Relaxed surfaces of Mg7Al22O40 (Cm)

Miller indices refer to the conventional cell with roughly a = 9.9 Å, b = 5.7 Å, c = 23.6 Å, beta = 98.3°. A slab's termination, or an adsorbate's site, needn't be the most stable one. Unless it was free, the lattice is the bulk crystal's, which may come from another functional.

A (001) slab (22 Al, 7 Mg and 40 O atoms), relaxed in r2SCAN with the first 46 atoms held:
69
Lattice="5.6718 0 0 -2.8297 4.9155 0 0 0 37.3753" pbc="T T F"
O 5.62 0.03 11.483
O -1.298 2.572 11.617
O 1.225 2.571 11.625
O -0.034 4.757 11.617
Mg 2.8 1.66 12.322
Al -0.039 3.302 12.913
Mg 5.628 0.025 13.485
O -0.039 1.842 14.08
O -1.301 4.032 14.082
O 1.226 4.031 14.08
O 2.802 1.659 14.231
Al 2.796 0.029 15.241
Al 1.383 2.48 15.234
Al 4.212 2.477 15.241
O -0.038 3.301 16.17
O 1.515 0.932 16.3
O 4.081 0.92 16.313
O 2.79 3.137 16.3
Mg 5.651 0.012 17.086
Al 2.799 1.661 17.589
Mg -0.054 3.311 18.13
O 2.734 0.196 18.723
O 4.037 2.448 18.723
O 1.508 2.407 18.795
O -2.76 4.875 19.023
Al 1.435 0.842 19.909
Mg 4.23 0.834 19.924
Al 2.828 3.252 19.909
O 2.749 1.69 20.906
O -1.441 4.112 21.129
O 0.064 1.541 21.153
O 1.539 4.092 21.153
Al 0.066 3.241 21.73
Al -2.809 4.903 22.318
Mg 2.815 1.652 22.82
O 4.393 0.739 23.525
O 1.243 0.782 23.485
O 0.096 3.224 23.54
O 2.785 3.448 23.485
Al 0.021 1.6 24.58
Mg -1.393 4.085 24.613
Al 1.466 4.099 24.58
O 5.631 0.024 25.702
O -1.247 2.429 25.744
O 1.407 2.466 25.728
O 0.115 4.784 25.744
O -0.048 1.675 7.132
O -1.458 4.123 7.14
O 1.366 4.122 7.132
Al 5.618 0.031 7.517
Al -0.045 3.305 7.593
Al 2.795 1.663 9.138
O 1.335 0.821 9.505
O 4.257 0.818 9.496
O -0.038 3.302 9.49
O 2.797 3.349 9.505
Al -0.04 1.668 10.52
Al -1.454 4.12 10.521
Al 1.377 4.118 10.52
Al 2.93 1.585 26.35
Al 0.117 3.212 26.913
Al 5.599 0.042 27.477
O -1.375 4.074 27.875
O -0.091 1.727 28.04
O 1.3 4.133 28.04
O 2.926 1.588 28.209
Al -1.376 2.53 29.066
Al -0.037 4.846 29.066
O -0.654 3.658 30.185

A (001) slab (44 Al, 14 Mg and 80 O atoms), relaxed in r2SCAN with the first 92 atoms held:
138
Lattice="5.6718 0 0 -0.0124 9.831 0 0 0 38.0741" pbc="T T F"
O 5.643 3.263 11.733
O 2.801 8.178 11.733
O 1.365 0.789 11.759
O 4.019 0.752 11.776
O 2.657 3.107 11.776
O 1.176 5.668 11.776
O 4.194 5.704 11.759
O 5.487 8.023 11.776
Al 2.666 4.821 12.381
Al 5.496 9.736 12.381
Al 2.642 1.528 12.999
Al 5.472 6.443 12.999
Al 0.003 3.281 13.515
Al 2.833 8.197 13.515
O 2.896 0.048 14.057
O 4.141 2.394 14.064
O 1.486 2.486 14.057
O 2.68 4.829 14.136
O 0.053 4.963 14.057
O 1.299 7.31 14.064
O 4.316 7.401 14.057
O 5.509 9.744 14.136
Al 4.225 0.811 15.154
Al 2.81 3.257 15.154
Al 1.383 5.726 15.154
Al 5.64 8.173 15.154
O 2.936 1.697 16.246
O 0.094 6.613 16.246
O 1.498 4.146 16.345
O 4.328 9.061 16.345
O 5.542 1.57 16.376
O 4.126 4.02 16.376
O 2.7 6.486 16.376
O 1.284 8.935 16.376
Al 5.643 3.263 16.808
Al 2.801 8.178 16.808
Al 0.121 0.07 17.314
Al 2.951 4.986 17.314
Al 2.905 1.68 17.961
Al 0.063 6.595 17.961
O 1.39 0.804 18.613
O 4.22 5.719 18.613
O 4.365 0.792 18.663
O 0.035 3.3 18.664
O 2.865 3.388 18.663
O 1.523 5.708 18.663
O 2.865 8.215 18.664
O 0.022 8.304 18.663
Al 0.034 1.673 19.746
Al 1.448 4.116 19.737
Al 4.297 4.11 19.746
Al 2.864 6.589 19.746
Al 1.455 9.026 19.746
Al 4.277 9.032 19.737
O 0.052 0.03 20.667
O 2.881 4.945 20.667
O 1.298 2.572 20.802
O 4.447 2.571 20.809
O 0.034 4.757 20.802
O 1.605 7.487 20.809
O 4.128 7.487 20.802
O 2.864 9.673 20.802
Mg 2.871 1.66 21.507
Mg 0.029 6.576 21.507
Al 0.039 3.302 22.098
Al 2.869 8.217 22.098
Mg 0.044 0.025 22.67
Mg 2.873 4.941 22.67
O 0.039 1.842 23.265
O 1.301 4.032 23.266
O 4.445 4.031 23.265
O 2.869 6.757 23.265
O 1.603 8.946 23.265
O 4.131 8.947 23.266
O 2.87 1.659 23.416
O 0.028 6.575 23.416
Al 2.875 0.029 24.425
Al 1.46 2.477 24.425
Al 4.289 2.48 24.418
Al 0.033 4.945 24.425
Al 1.447 7.395 24.418
Al 4.289 7.393 24.425
O 0.038 3.301 25.354
O 2.868 8.217 25.354
O 1.591 0.92 25.498
O 4.157 0.932 25.484
O 2.882 3.137 25.484
O 1.315 5.848 25.484
O 4.42 5.835 25.498
O 0.04 8.053 25.484
Mg 0.021 0.012 26.271
Mg 2.851 4.928 26.271
O 2.411 9.652 7.269
O 1.612 2.777 7.421
O 4.537 1.736 7.475
Al 2.808 1.495 7.759
Al 0.024 2.866 8.292
Al 2.62 8.429 8.462
Mg 5.54 0.09 8.674
Mg 2.761 4.787 8.732
O 2.766 6.751 9.138
O 4.447 3.957 9.236
O 4.007 8.934 9.522
O 2.702 1.521 9.635
O 1.261 3.998 9.626
O 1.376 8.979 9.591
O 0.093 1.699 9.652
O 5.454 6.451 9.659
Al 5.586 4.873 10.49
Al 4.189 7.341 10.526
Al 1.356 2.446 10.641
Mg 4.195 2.406 10.607
Mg 1.289 7.281 10.578
Al 2.69 9.79 10.668
Al 2.862 1.622 26.686
Al 0.049 6.613 26.791
Mg 0.071 3.36 27.29
Mg 2.923 8.224 27.27
O 4.195 2.387 27.844
O 2.879 0.198 27.859
O 1.61 2.426 27.883
O 1.368 7.36 27.93
O 4.507 7.415 27.926
O 0.149 5.127 27.994
O 5.617 0.089 28.284
O 2.805 4.814 28.423
Al 2.918 3.119 28.846
Al 4.124 0.723 29.037
Al 1.447 5.98 29.128
Mg 1.495 0.843 29.201
Mg 4.318 5.873 29.223
Al 5.658 8.259 29.294
O 3.087 1.853 30.041
O 0.136 6.646 30.134
O 4.187 9.083 30.163
O 2.784 6.528 30.273
O 1.33 9.076 30.298
Al 2.758 8.203 30.534
